Relaxed point defects in Bi3VO7 (P-1)

Each is one defect in a periodic cell, named by the atoms that it adds and removes. Nearby atoms may have rearranged, and its site needn't be the most stable one. Unless it was free, the lattice is the bulk crystal's, which may come from another functional.

One interstitial Cu atom (Bi24CuO56V8, charge +2, atomic moments summing to 1 μB), loosely relaxed in HSE06:
89
Lattice="5.5054 -8.5269 0.0891 5.9641 8.5668 0.0122 0.7191 2.1506 14.0241" pbc="T T T"
Bi 1.273 -1.19 0.42
Bi 7.262 -0.941 0.713
O 9.598 -2.389 0.804
O 4.046 -2.385 0.932
O 5.738 -7.951 1.174
O 4.848 -5.141 1.21
O 6.118 0.894 1.202
O 5.087 3.512 1.205
O 8.818 0.612 1.281
O 3.269 0.69 1.371
Bi 6.758 -6.232 1.888
Bi 7.45 2.451 1.901
V 4.432 4.933 1.879
V 4.363 -3.679 1.973
Cu 4.648 1.732 2.342
O 3.029 4.513 2.786
O 8.913 4.609 2.935
O 1.75 -1.188 2.982
O 7.773 -1.075 3.025
O 5.534 5.603 3.021
O 5.581 -3.219 3.09
Bi 3.758 -0.658 3.11
Bi 9.779 -0.12 3.095
O 6.004 2.286 3.655
O 5.732 -6.602 3.801
O 3.383 1.455 3.848
O 8.849 1.669 3.806
Bi 7.325 -2.611 4.377
Bi 7.293 5.832 4.367
Bi 10.117 3.057 4.905
Bi 4.306 3.086 4.971
O 3.106 -1.467 5.277
O 5.813 -1.16 5.36
O 8.879 -1.122 5.423
O 6.111 7.428 5.416
Bi 1.322 0.934 5.538
Bi 7.051 0.98 5.564
O 7.925 3.018 6.212
O 2.165 3.062 6.162
V 4.476 -1.735 6.329
O 10.837 1.624 6.318
O 5.144 1.708 6.314
V 4.692 6.932 6.325
O 4.745 5.294 6.406
O 4.656 -3.339 6.574
O 7.601 5.421 7.584
O 7.406 -3.054 7.661
V 7.512 -4.674 7.824
O 4.293 -0.89 7.847
O 7.117 0.524 7.788
O 1.377 0.586 7.777
V 7.735 3.806 7.774
O 10.067 -0.866 7.997
Bi 5.158 1.175 8.573
Bi 10.885 1.244 8.617
O 3.373 3.491 8.72
O 6.149 -5.207 8.793
O 6.379 3.265 8.751
O 9.094 3.469 8.778
Bi 2.117 -0.876 9.179
Bi 7.903 -0.865 9.241
Bi 4.694 -3.738 9.747
Bi 4.97 4.747 9.793
O 3.33 0.53 10.243
O 6.239 0.105 10.324
O 9.093 0.575 10.318
O 6.418 8.64 10.27
Bi 2.474 2.273 11.015
O 8.981 6.045 11.002
O 8.901 -2.525 11.127
Bi 8.26 2.349 11.081
O 4.474 3.158 11.066
O 10.257 3.277 11.111
O 6.227 -3.225 11.416
O 6.474 5.036 11.575
Bi 5.377 8.327 12.162
V 7.619 -2.714 12.263
Bi 5.357 -0.209 12.266
V 7.846 5.813 12.262
O 6.499 10.026 12.817
O 7.228 -1.166 12.936
O 6.288 1.579 12.89
O 3.365 1.724 12.93
O 9.221 1.746 12.921
O 7.328 7.351 12.864
Bi 4.964 3.256 13.338
O 2.552 4.659 13.327
Bi 10.74 3.313 13.41
O 8.571 4.819 13.436

One interstitial Cu atom (Bi24CuO56V8, charge +1), loosely relaxed in HSE06:
89
Lattice="5.5054 -8.5269 0.0891 5.9641 8.5668 0.0122 0.7191 2.1506 14.0241" pbc="T T T"
Bi 1.436 -1.158 0.634
Bi 7.172 -0.86 0.694
O 3.706 -2.601 0.754
Cu 7.59 -3.757 0.929
O 4.783 6.347 0.888
O 5.258 3.579 1.08
O 2.92 0.456 1.183
O 5.911 0.799 1.171
O 5.588 -7.997 1.313
O 4.781 -5.193 1.325
O 8.723 0.639 1.303
V 4.287 -3.655 1.93
Bi 7.062 2.434 1.928
V 4.724 4.98 1.877
Bi 6.653 -6.317 2.01
O 8.573 -3.787 2.528
O 5.652 -2.942 2.711
O 1.889 -1.152 3.017
O 7.681 -0.958 3.045
Bi 3.855 -0.17 3.018
O 3.07 -3.903 3.122
Bi 9.723 -0.077 3.08
O 5.727 5.204 3.234
O 3.056 1.624 3.773
O 5.953 2.044 3.776
O 5.691 -6.577 3.872
O 8.835 1.654 3.925
Bi 7.248 -2.541 4.317
Bi 7.52 5.944 4.501
Bi 4.317 3.042 4.819
Bi 10.046 3.055 4.987
O 8.862 -1.288 5.387
O 3.131 -1.177 5.378
O 5.861 -1.159 5.36
O 6.095 7.431 5.445
Bi 7.03 0.999 5.53
Bi 1.329 0.976 5.618
O 2.121 3.098 6.179
O 7.864 3.089 6.203
O 5.055 1.685 6.253
V 4.683 6.88 6.335
V 4.485 -1.636 6.351
O 10.817 1.634 6.41
O 4.48 -3.262 6.502
O 4.813 5.258 6.488
O 7.324 -3.004 7.634
O 7.642 5.447 7.673
V 7.485 -4.621 7.82
O 7.06 0.618 7.825
V 7.705 3.817 7.794
O 4.387 -0.884 7.915
O 1.428 0.592 7.857
O 9.999 -0.853 7.982
Bi 5.123 1.285 8.555
Bi 10.89 1.206 8.656
O 6.334 3.306 8.746
O 3.349 3.58 8.722
O 6.128 -5.177 8.786
O 9.056 3.391 8.782
Bi 2.176 -0.907 9.22
Bi 7.792 -0.788 9.272
Bi 4.643 -3.728 9.702
Bi 4.914 4.797 9.831
O 9.083 0.586 10.311
O 6.452 8.544 10.309
O 6.227 0.349 10.35
O 3.4 0.447 10.391
O 8.93 5.95 10.992
O 8.848 -2.533 11.12
Bi 2.431 2.292 11.105
Bi 8.298 2.356 11.102
O 4.468 3.186 11.083
O 10.301 3.314 11.125
O 6.102 -2.704 11.221
O 6.375 5.13 11.65
Bi 5.012 -0.083 12.098
V 7.52 -2.8 12.178
V 7.82 5.784 12.29
Bi 5.561 8.351 12.255
O 3.498 1.547 12.826
O 6.606 10.121 12.768
O 7.653 -4.338 12.884
O 6.231 1.523 12.947
O 9.246 1.73 12.947
O 7.462 7.37 12.882
O 7.454 -1.522 13.326
Bi 4.969 3.206 13.394
O 8.469 4.736 13.445
Bi 10.754 3.295 13.49

One interstitial Cu atom (Bi24CuO56V8, atomic moments summing to 0.8 μB), loosely relaxed in HSE06:
89
Lattice="5.5054 -8.5269 0.0891 5.9641 8.5668 0.0122 0.7191 2.1506 14.0241" pbc="T T T"
O 3.243 -3.072 0.383
Bi 1.435 -1.161 0.633
Bi 7.151 -1.069 0.719
O 4.237 6.097 0.705
O 5.093 3.407 1.129
O 3.034 0.333 1.192
O 5.652 -7.949 1.338
O 4.972 -5.103 1.312
O 8.726 0.536 1.312
O 5.913 0.644 1.258
V 4.176 -3.618 1.673
Bi 6.976 2.375 1.828
V 4.55 4.876 1.832
Bi 6.777 -6.243 1.925
O 5.28 -2.358 2.017
O 3.115 4.537 2.75
O 2.033 -1.212 2.942
O 5.766 5.392 2.912
O 3.192 -3.888 3.068
O 7.724 -1.149 3.057
Bi 3.999 -0.215 3.05
Bi 9.698 -0.181 3.094
O 3.152 1.614 3.796
O 6.048 2.118 3.777
O 5.834 -6.452 3.878
O 8.89 1.582 3.912
Bi 7.013 -2.868 4.026
Bi 7.571 5.867 4.354
Bi 4.389 3.031 4.794
Bi 10.103 3.008 4.935
O 3.169 -1.37 5.317
O 6.29 7.455 5.346
O 5.859 -1.219 5.383
Bi 1.412 1.005 5.547
O 9.074 -0.889 5.648
Bi 7.08 0.934 5.552
O 5.072 1.617 6.242
O 2.057 3.133 6.211
Cu 8.206 -2.567 6.283
V 4.509 -1.723 6.349
O 7.888 3.007 6.257
O 10.887 1.598 6.358
V 4.953 7.043 6.391
O 4.809 5.383 6.452
O 4.614 -3.347 6.556
O 7.627 5.451 7.561
O 7.11 0.53 7.824
O 1.472 0.664 7.847
V 7.698 3.833 7.788
V 7.444 -4.738 7.899
O 7.313 -3.058 7.904
O 4.322 -0.903 7.894
O 4.932 7.628 8.021
Bi 5.123 1.188 8.506
Bi 10.914 1.266 8.644
O 6.294 3.335 8.711
O 3.314 3.372 8.712
O 6.09 -5.238 8.858
O 9.015 3.482 8.851
Bi 2.107 -0.835 9.212
Bi 7.87 -0.781 9.346
Bi 4.668 -3.68 9.787
Bi 4.893 4.79 9.774
O 6.203 0.11 10.309
O 3.369 0.543 10.25
O 9.087 0.676 10.313
O 6.512 8.804 10.346
Bi 2.446 2.265 11.069
Bi 8.285 2.448 11.133
O 4.459 3.239 11.102
O 6.619 5.277 11.118
O 6.376 -3.222 11.177
O 3.251 -2.391 11.196
O 10.24 3.361 11.173
O 8.999 -2.38 11.309
Bi 5.139 -0.245 12.194
V 7.836 5.842 12.189
Bi 5.405 8.417 12.213
V 7.608 -2.73 12.261
O 3.418 1.589 12.853
O 9.217 1.717 12.928
O 7.259 7.296 12.882
O 6.504 10.113 12.873
O 7.038 -1.283 12.986
O 6.188 1.438 13.004
O 2.448 4.549 13.268
O 8.198 4.616 13.301
Bi 4.936 3.151 13.445
Bi 10.725 3.248 13.566

One interstitial Cu atom (Bi24CuO56V8, charge -1), relaxed in HSE06:
89
Lattice="5.5054 -8.5269 0.0891 5.9641 8.5668 0.0122 0.7191 2.1506 14.0241" pbc="T T T"
O 3.201 3.576 0.054
O 3.785 -2.519 0.728
Bi 7.267 -0.989 0.722
Bi 1.636 -1.051 0.854
O 4.251 6.053 0.932
O 3.182 0.518 1.278
O 8.788 0.536 1.34
O 6.041 0.724 1.26
V 3.81 4.418 1.337
O 4.93 -5.047 1.356
O 5.67 -7.988 1.459
O 5.24 3.629 1.922
Bi 6.735 -6.159 2.014
V 4.264 -3.582 1.954
Bi 7.248 2.326 2.041
Cu 5.789 5.664 2.293
O 8.153 -4.088 2.703
O 8.872 4.556 2.922
O 5.392 -2.785 2.977
O 7.75 -1.082 3.06
O 2.242 -1.026 3.062
Bi 9.792 -0.189 3.106
Bi 4.177 -0.042 3.132
O 5.869 -6.288 3.947
O 8.954 1.635 3.895
O 3.229 1.689 3.894
O 6.128 1.931 3.887
Bi 7.425 5.956 4.258
Bi 7.206 -2.598 4.375
Bi 4.524 3.079 4.826
Bi 10.078 3.136 4.981
O 8.946 -1.379 5.376
O 5.985 -1.043 5.439
O 6.124 7.569 5.366
O 3.282 -0.871 5.573
Bi 1.439 1.069 5.598
Bi 7.181 0.988 5.67
O 2.274 3.158 6.221
O 7.889 3.159 6.248
O 5.206 1.738 6.319
V 4.801 6.931 6.31
O 4.52 -3.164 6.43
V 4.575 -1.512 6.421
O 10.877 1.766 6.416
O 5.067 5.324 6.498
O 7.449 -2.94 7.611
V 7.55 -4.558 7.843
O 10.077 -0.772 7.941
O 1.473 0.64 7.855
O 7.147 0.689 7.934
V 7.744 3.818 7.866
O 7.818 5.447 7.888
O 4.567 -0.876 8.063
Bi 10.938 1.246 8.633
Bi 5.163 1.307 8.636
O 6.137 -5.074 8.759
O 9.067 3.258 8.829
O 6.342 3.365 8.809
O 3.377 3.636 8.781
Bi 2.238 -0.821 9.273
Bi 7.85 -0.771 9.33
Bi 4.605 -3.687 9.666
Bi 4.953 4.867 9.875
O 6.467 8.533 10.33
O 6.312 0.376 10.409
O 3.405 0.595 10.36
O 9.159 0.599 10.369
O 6.224 -2.67 10.845
Bi 8.323 2.368 11.126
O 8.887 -2.467 11.223
Bi 2.48 2.366 11.19
O 4.485 3.294 11.155
O 10.302 3.412 11.186
O 9.101 6.168 11.169
O 6.564 5.123 11.515
V 7.418 -2.697 12.092
Bi 5.207 -0.128 12.228
Bi 5.5 8.366 12.249
V 7.884 5.84 12.336
O 6.567 10.097 12.821
O 7.275 -4.208 12.856
O 3.514 1.715 12.938
O 7.011 -1.305 13.002
O 6.323 1.529 12.991
O 9.267 1.734 12.966
O 7.327 7.318 13.017
Bi 5.08 3.249 13.482
Bi 10.844 3.27 13.5
O 8.454 4.771 13.512

One interstitial Cu atom (Bi24CuO56V8, charge -2, atomic moments summing to 0.9 μB), relaxed in HSE06:
89
Lattice="5.5054 -8.5269 0.0891 5.9641 8.5668 0.0122 0.7191 2.1506 14.0241" pbc="T T T"
O 3.026 -3.453 0.316
Bi 1.416 -1.089 0.586
O 9.601 -2.523 0.739
Bi 7.092 -1.111 0.718
O 5.089 3.366 1.133
O 3.033 0.371 1.215
O 5.692 -7.901 1.308
O 5.044 -5.055 1.323
O 5.897 0.621 1.289
O 8.717 0.51 1.35
V 4.087 -3.637 1.583
O 4.966 -2.16 1.628
Bi 6.969 2.353 1.838
V 4.496 4.834 1.8
Bi 6.829 -6.203 1.953
O 3.093 4.448 2.732
O 1.995 -1.204 2.941
O 5.69 5.453 2.852
Bi 4 -0.276 3.027
O 3.187 -3.867 3.056
O 7.672 -1.185 3.059
Bi 9.62 -0.254 3.156
O 3.167 1.578 3.82
O 6.069 2.135 3.778
O 5.886 -6.417 3.913
O 8.923 1.57 3.94
Bi 6.965 -2.965 4.048
Bi 7.52 5.846 4.313
Bi 4.324 3.058 4.819
Bi 10.141 3.035 4.918
O 3.15 -1.49 5.307
O 5.805 -1.169 5.385
O 6.245 7.383 5.381
Bi 7.069 0.949 5.54
Bi 1.449 0.984 5.555
O 9.071 -0.848 5.691
Cu 8.17 -2.676 6.18
O 2.285 2.946 6.21
V 4.505 -1.75 6.344
O 5.094 1.657 6.254
O 7.914 3.017 6.264
O 10.96 1.696 6.387
V 4.908 7.027 6.44
O 4.724 5.359 6.546
O 4.728 -3.368 6.586
O 7.615 5.464 7.551
V 7.532 -4.687 7.841
O 7.115 0.53 7.814
V 7.73 3.85 7.789
O 4.285 -0.889 7.863
O 1.475 0.632 7.867
O 7.469 -2.983 8.02
O 4.909 7.658 8.051
Bi 5.124 1.169 8.484
Bi 10.965 1.341 8.663
O 6.328 3.325 8.707
O 9.066 3.537 8.828
O 3.327 3.281 8.896
O 6.138 -5.228 8.951
Bi 2.105 -0.844 9.264
Bi 7.932 -0.767 9.327
Bi 4.882 4.772 9.677
Bi 4.791 -3.717 9.799
O 6.16 0.004 10.282
O 3.398 0.557 10.263
O 9.071 0.743 10.343
O 6.521 8.825 10.364
Bi 2.542 2.373 10.947
O 6.698 5.375 10.971
O 4.541 3.302 11.145
Bi 8.258 2.506 11.181
O 10.229 3.379 11.205
O 6.429 -3.345 11.306
O 9.007 -2.358 11.272
O 3.279 -2.305 11.27
Bi 5.133 -0.201 12.174
V 7.825 5.87 12.164
Bi 5.363 8.429 12.192
V 7.67 -2.703 12.295
O 6.243 1.489 12.931
O 3.46 1.63 12.856
O 7.16 7.282 12.884
O 7.073 -1.239 12.954
O 9.171 1.745 12.957
O 6.43 10.101 12.954
O 8.096 4.559 13.219
O 2.623 4.671 13.365
Bi 4.958 3.185 13.461
Bi 10.689 3.252 13.608

One interstitial Cu atom (Bi24CuO56V8, charge -3), loosely relaxed in HSE06:
89
Lattice="5.5054 -8.5269 0.0891 5.9641 8.5668 0.0122 0.7191 2.1506 14.0241" pbc="T T T"
O 3.26 -3.015 0.39
Bi 1.496 -1.151 0.748
O 9.788 -2.314 0.836
Bi 7.17 -1.038 0.869
V 3.891 4.579 1.142
O 4.963 -5.091 1.328
O 3.1 0.288 1.269
O 8.757 0.616 1.339
O 5.978 0.734 1.27
O 5.585 -7.979 1.377
V 4.178 -3.58 1.696
Bi 6.743 -6.168 1.982
Bi 7.102 2.376 2.04
O 5.189 3.726 1.968
O 7.874 -3.993 2.117
O 5.24 -2.326 2.089
O 3.113 -3.91 3.009
O 2.024 -1.146 3.088
O 7.829 -1.024 3.08
Bi 9.824 -0.109 3.073
Bi 3.997 -0.228 3.242
Cu 5.193 5.307 3.438
O 3.2 1.7 3.827
O 5.865 -6.286 3.907
O 8.98 1.681 3.907
O 6.116 1.81 3.873
Bi 8.03 -2.858 4.171
Bi 7.527 5.827 4.495
Bi 4.58 2.957 4.864
Bi 10.105 3.17 4.97
O 3.36 -0.837 5.502
O 8.958 -1.13 5.594
Bi 1.406 1.053 5.62
O 6.239 7.482 5.626
O 6.053 -1.106 5.653
Bi 7.204 0.798 5.68
O 2.217 3.153 6.231
O 7.841 3.197 6.245
O 5.206 1.589 6.359
O 10.878 1.739 6.408
O 4.47 -3.157 6.533
V 4.605 -1.51 6.468
V 4.808 6.96 6.465
O 4.865 5.334 6.682
O 7.539 -2.982 7.763
V 7.708 3.838 7.844
V 7.535 -4.609 7.875
O 1.49 0.699 7.879
O 7.188 0.669 7.939
O 7.729 5.473 7.863
O 4.476 -0.867 8.122
O 10.148 -0.78 8.125
Bi 5.174 1.268 8.625
Bi 10.931 1.302 8.693
O 6.094 -5.065 8.775
O 9.038 3.299 8.815
O 3.332 3.447 8.809
O 6.302 3.351 8.778
Bi 2.171 -0.796 9.291
Bi 7.893 -0.774 9.351
Bi 4.555 -3.665 9.664
Bi 4.896 4.81 9.816
O 6.326 0.331 10.421
O 3.395 0.585 10.368
O 9.151 0.642 10.38
O 6.491 8.724 10.366
O 6.159 -2.752 10.949
O 10.272 3.403 11.144
O 8.829 -2.451 11.152
Bi 2.451 2.347 11.172
Bi 8.324 2.403 11.176
O 4.464 3.278 11.181
O 9.153 6.208 11.215
O 6.596 5.23 11.265
V 7.427 -2.711 12.117
Bi 5.162 -0.221 12.181
V 7.83 5.861 12.271
Bi 5.397 8.41 12.292
O 3.411 1.632 12.929
O 6.538 10.108 12.87
O 7.435 -4.185 12.953
O 7.017 -1.317 13.017
O 9.262 1.719 12.968
O 7.256 7.319 12.966
O 6.198 1.423 13.084
O 8.26 4.694 13.414
Bi 4.998 3.134 13.548
Bi 10.8 3.262 13.59
O 4.373 5.942 13.738

One interstitial C atom (Bi24CO56V8, charge +2), loosely relaxed in r2SCAN:
89
Lattice="5.5054 -8.5269 0.0891 5.9641 8.5668 0.0122 0.7191 2.1506 14.0241" pbc="T T T"
O 9.598 -2.415 0.778
O 3.938 -2.344 0.791
Bi 1.35 -1.058 0.795
Bi 7.311 -1.066 0.783
O 4.928 3.333 1.084
O 4.719 -5.127 1.216
O 5.84 0.547 1.214
O 2.842 0.598 1.244
O 5.573 -7.856 1.306
O 8.715 0.569 1.266
Bi 6.873 2.318 1.786
V 4.593 4.893 1.791
V 4.407 -3.599 1.92
Bi 6.733 -6.144 1.962
O 6.033 5.393 2.588
O 5.871 -3.156 2.709
O 7.744 -1.055 3.015
Bi 3.998 -0.062 2.968
O 3.373 4.68 3.005
O 3.184 -3.779 3.122
O 1.911 -1.011 3.059
Bi 9.764 -0.013 3.103
O 5.889 1.901 3.74
O 5.684 -6.581 3.823
O 3.069 1.675 3.77
O 8.809 1.689 3.899
Bi 7.315 -2.611 4.384
Bi 7.514 5.926 4.361
Bi 4.327 3.073 4.822
Bi 10.077 3.063 4.984
O 3.107 -1.339 5.379
O 8.852 -1.182 5.391
O 5.853 -1.132 5.372
O 6.076 7.42 5.397
Bi 1.349 0.914 5.48
Bi 7.059 0.967 5.522
O 2.149 3.138 6.021
O 7.859 3.083 6.2
O 5.042 1.617 6.298
O 10.821 1.56 6.331
V 4.676 6.899 6.314
V 4.492 -1.678 6.36
O 4.744 5.254 6.4
O 4.649 -3.312 6.569
O 7.571 5.519 7.529
V 7.579 -4.703 7.728
O 7.603 -3.038 7.74
O 1.469 0.555 7.789
V 7.703 3.888 7.76
O 4.311 -0.892 7.934
O 7.102 0.569 7.87
O 9.964 -0.891 8.033
Bi 5.095 1.285 8.452
O 6.129 -5.218 8.591
Bi 10.951 1.289 8.605
O 3.399 3.241 8.58
O 6.317 3.35 8.724
O 9.1 3.558 8.755
Bi 2.151 -0.949 9.171
Bi 8.023 -0.825 9.207
Bi 4.862 -3.741 9.703
Bi 4.802 4.773 9.741
O 9.199 0.627 10.291
O 6.554 8.78 10.312
O 3.392 0.342 10.429
O 6.454 0.635 10.59
O 6.764 -3.683 10.995
Bi 8.413 2.49 11.006
O 10.493 3.231 11.043
Bi 2.289 2.112 11.072
O 4.259 3.3 11.132
O 9.151 5.936 11.128
O 6.439 5.223 11.183
O 9.08 -2.217 11.338
C 6 0.796 11.767
V 7.685 -2.825 12.179
V 7.768 5.72 12.164
Bi 5.374 8.42 12.152
Bi 4.322 -0.54 12.525
O 6.471 1.685 12.539
O 6.734 -1.583 12.786
O 3.413 1.543 12.93
O 9.306 1.687 12.872
O 7.377 7.246 12.864
O 6.581 10.109 12.865
O 8.155 4.512 13.318
Bi 4.682 3.407 13.4
O 2.689 4.556 13.352
Bi 10.743 3.272 13.486

One interstitial C atom (Bi24CO56V8, charge +4), loosely relaxed in r2SCAN:
89
Lattice="5.5054 -8.5269 0.0891 5.9641 8.5668 0.0122 0.7191 2.1506 14.0241" pbc="T T T"
Bi 7.108 -1.576 0.243
Bi 1.392 -1.095 0.576
O 9.461 -2.519 0.657
O 4.403 -2.296 0.928
O 5.112 -5.027 1.085
O 5.697 -7.869 1.247
O 2.908 0.465 1.232
O 6.271 0.294 1.4
O 8.976 1.083 1.381
O 4.896 3.47 1.431
Bi 6.996 -6.199 1.94
V 4.418 -3.694 1.9
Bi 7.545 2.651 1.867
V 4.325 4.971 1.913
O 8.732 4.481 2.438
C 6.536 0.033 2.645
O 7.155 -1.074 2.927
O 5.53 5.715 2.931
O 8.375 -3.796 2.981
O 1.681 -1.066 3.039
Bi 10.156 0.325 3.024
Bi 3.705 -0.344 3.125
O 5.313 -3.389 3.362
O 6.183 0.912 3.515
O 5.581 -6.651 3.702
O 3.048 1.561 3.822
O 8.776 1.836 3.89
Bi 7.211 5.902 4.345
Bi 7.122 -2.698 4.576
Bi 4.196 3.039 4.917
Bi 10.032 3.209 5.002
O 3.031 -1.353 5.309
O 8.723 -1.196 5.332
O 5.995 7.404 5.405
O 5.789 -1.11 5.534
Bi 1.265 0.886 5.561
Bi 7.198 0.9 5.739
O 2.314 3.086 6.095
O 5.181 1.688 6.2
O 7.936 3.138 6.239
O 10.804 1.724 6.325
O 4.583 5.196 6.315
V 4.536 6.862 6.271
V 4.371 -1.671 6.392
O 4.54 -3.307 6.621
O 7.361 -3.017 7.593
O 7.513 5.538 7.666
V 7.556 -4.645 7.801
O 1.348 0.545 7.769
V 7.717 3.901 7.814
O 9.921 -0.895 7.928
O 4.153 -0.845 7.934
O 7.101 0.537 7.912
Bi 5.098 1.222 8.583
Bi 10.848 1.284 8.626
O 6.169 -5.233 8.718
O 3.385 3.591 8.747
O 6.379 3.277 8.782
O 9.095 3.552 8.818
Bi 2.102 -0.881 9.209
Bi 7.856 -0.89 9.323
Bi 4.755 -3.734 9.775
Bi 5.027 4.789 9.856
O 6.125 0.126 10.296
O 3.376 0.529 10.29
O 9.083 0.57 10.331
O 6.521 8.921 10.312
Bi 2.341 2.228 11.043
Bi 8.251 2.383 11.065
O 4.446 3.237 11.148
O 10.276 3.253 11.118
O 9.049 -2.447 11.24
O 9.204 6.1 11.155
O 6.455 -3.443 11.39
O 6.66 5.012 11.547
Bi 5.068 -0.164 12.139
Bi 5.409 8.454 12.175
V 7.735 -2.758 12.301
V 7.943 5.871 12.313
O 7.196 -1.18 12.836
O 6.308 1.494 12.845
O 3.454 1.607 12.848
O 7.371 7.407 12.802
O 6.568 10.134 12.876
O 9.196 1.733 12.966
Bi 4.89 3.245 13.351
O 2.749 4.635 13.414
Bi 10.791 3.413 13.463
O 8.591 4.964 13.657

One interstitial C atom (Bi24CO56V8), loosely relaxed in r2SCAN:
89
Lattice="5.5054 -8.5269 0.0891 5.9641 8.5668 0.0122 0.7191 2.1506 14.0241" pbc="T T T"
Bi 1.512 -1.151 0.554
Bi 7.306 -1.028 0.636
O 3.776 -2.573 0.729
O 3.82 3.337 0.745
O 9.451 -2.313 0.883
O 5.768 -7.936 1.327
O 3.05 0.43 1.345
O 8.816 0.547 1.303
O 5.956 0.816 1.262
O 4.848 -5.125 1.405
V 4.123 4.757 1.679
O 6.001 4.343 1.846
Bi 1.561 2.287 1.936
V 4.237 -3.643 1.983
Bi 7.407 2.375 2.002
O 6.55 6.391 2.777
C 5.797 5.229 2.896
O 8.348 -3.935 2.984
O 5.429 -2.876 2.987
Bi 4.577 0.218 3.013
O 8.819 4.528 3.021
O 7.644 -1.001 3.073
Bi 9.736 -0.268 3.14
O 3.229 1.75 3.713
O 5.965 1.903 3.752
O 5.95 -6.533 3.884
O 8.968 1.612 3.877
Bi 7.166 -2.589 4.395
Bi 7.427 5.548 4.641
Bi 10.254 3.033 4.876
Bi 4.414 3.208 4.883
O 3.149 -0.994 5.165
O 8.96 -1.27 5.351
O 5.864 -0.926 5.379
O 6.195 7.389 5.51
Bi 1.489 0.953 5.595
Bi 7.128 1.014 5.654
V 4.407 -1.467 6.231
O 2.283 3.152 6.159
O 7.859 3.218 6.18
O 4.453 -3.129 6.278
O 5.165 1.778 6.305
O 10.906 1.627 6.354
V 4.754 6.904 6.369
O 4.852 5.255 6.606
O 7.407 -2.894 7.558
O 7.71 5.541 7.704
V 7.542 -4.53 7.791
V 7.735 3.886 7.808
O 4.246 -0.754 7.853
O 1.471 0.648 7.864
O 7.116 0.632 7.88
O 10.053 -0.776 7.994
Bi 5.127 1.319 8.608
Bi 10.92 1.295 8.638
O 6.109 -5.061 8.663
O 6.363 3.381 8.783
O 9.092 3.405 8.774
O 3.334 3.664 8.803
Bi 2.196 -0.82 9.266
Bi 7.863 -0.788 9.316
Bi 4.656 -3.646 9.708
Bi 4.983 4.895 9.861
O 3.41 0.601 10.316
O 6.454 8.7 10.324
O 6.266 0.309 10.352
O 9.142 0.638 10.355
O 6.362 -2.756 10.912
Bi 2.503 2.396 11.095
Bi 8.358 2.443 11.146
O 4.52 3.281 11.113
O 10.38 3.386 11.138
O 9.151 6.135 11.235
O 9.048 -2.389 11.334
O 6.55 5.18 11.545
V 7.549 -2.668 12.173
Bi 5.231 -0.101 12.248
Bi 5.409 8.427 12.206
V 7.884 5.889 12.385
O 3.511 1.671 12.866
O 9.325 1.725 12.931
O 6.604 10.09 12.903
O 7.545 -4.162 13.027
O 6.362 1.581 12.958
O 7.363 7.424 12.977
O 7.12 -1.249 13.062
Bi 5.027 3.309 13.511
O 8.397 4.815 13.622
Bi 10.981 3.335 13.66

One interstitial C atom (Bi24CO56V8, charge +1, atomic moments summing to 0.8 μB), loosely relaxed in r2SCAN:
89
Lattice="5.5054 -8.5269 0.0891 5.9641 8.5668 0.0122 0.7191 2.1506 14.0241" pbc="T T T"
Bi 1.524 -1.164 0.547
Bi 7.298 -1.004 0.642
O 3.769 3.442 0.626
O 3.694 -2.565 0.785
O 9.457 -2.218 0.925
O 5.97 0.856 1.249
O 5.727 -7.953 1.323
O 3.014 0.439 1.319
O 8.784 0.606 1.313
O 4.781 -5.117 1.495
V 4.121 4.774 1.596
Bi 1.488 2.252 1.918
O 5.994 4.509 1.864
V 4.235 -3.594 2.044
Bi 7.445 2.361 1.989
O 5.528 -2.814 2.898
Bi 4.583 0.234 2.943
O 6.719 6.377 2.882
O 8.454 -3.927 3.019
C 5.968 5.282 2.977
O 7.667 -0.972 3.071
Bi 9.75 -0.235 3.117
O 8.922 4.66 3.228
O 3.229 1.738 3.699
O 5.97 1.912 3.728
O 5.935 -6.598 3.884
O 8.951 1.633 3.861
Bi 7.211 -2.588 4.356
Bi 10.266 3.017 4.874
Bi 4.393 3.196 4.854
Bi 7.54 5.648 4.928
O 3.059 -1.231 5.152
O 5.804 -0.953 5.35
O 8.976 -1.241 5.352
O 6.23 7.416 5.55
Bi 1.504 0.97 5.612
Bi 7.099 0.989 5.634
O 2.272 3.163 6.134
V 4.413 -1.546 6.236
O 7.864 3.166 6.192
O 5.143 1.755 6.29
O 4.55 -3.193 6.37
O 10.932 1.603 6.356
V 4.757 6.919 6.373
O 4.893 5.271 6.565
O 7.44 -2.896 7.574
O 7.727 5.503 7.597
V 7.546 -4.535 7.784
O 4.234 -0.784 7.809
V 7.736 3.843 7.808
O 7.099 0.621 7.869
O 1.48 0.67 7.882
O 10.054 -0.791 8.011
Bi 5.115 1.32 8.585
Bi 10.921 1.295 8.637
O 6.119 -5.063 8.67
O 6.357 3.368 8.778
O 9.088 3.396 8.788
O 3.349 3.635 8.774
Bi 2.172 -0.842 9.258
Bi 7.856 -0.783 9.323
Bi 4.663 -3.644 9.702
Bi 4.953 4.886 9.871
O 3.395 0.558 10.308
O 6.448 8.683 10.319
O 6.254 0.316 10.354
O 9.138 0.641 10.368
O 6.326 -2.728 10.937
Bi 2.455 2.341 11.076
Bi 8.357 2.454 11.141
O 4.48 3.258 11.106
O 10.385 3.391 11.14
O 9.082 6.104 11.175
O 9.027 -2.409 11.328
O 6.499 5.128 11.585
V 7.532 -2.671 12.181
Bi 5.233 -0.123 12.231
Bi 5.397 8.435 12.196
V 7.852 5.87 12.37
O 3.497 1.645 12.845
O 9.317 1.753 12.943
O 6.604 10.102 12.856
O 7.507 -4.169 13.028
O 6.332 1.582 12.955
O 7.337 7.41 12.955
O 7.122 -1.249 13.076
Bi 4.991 3.287 13.417
Bi 10.97 3.34 13.608
O 8.413 4.827 13.608
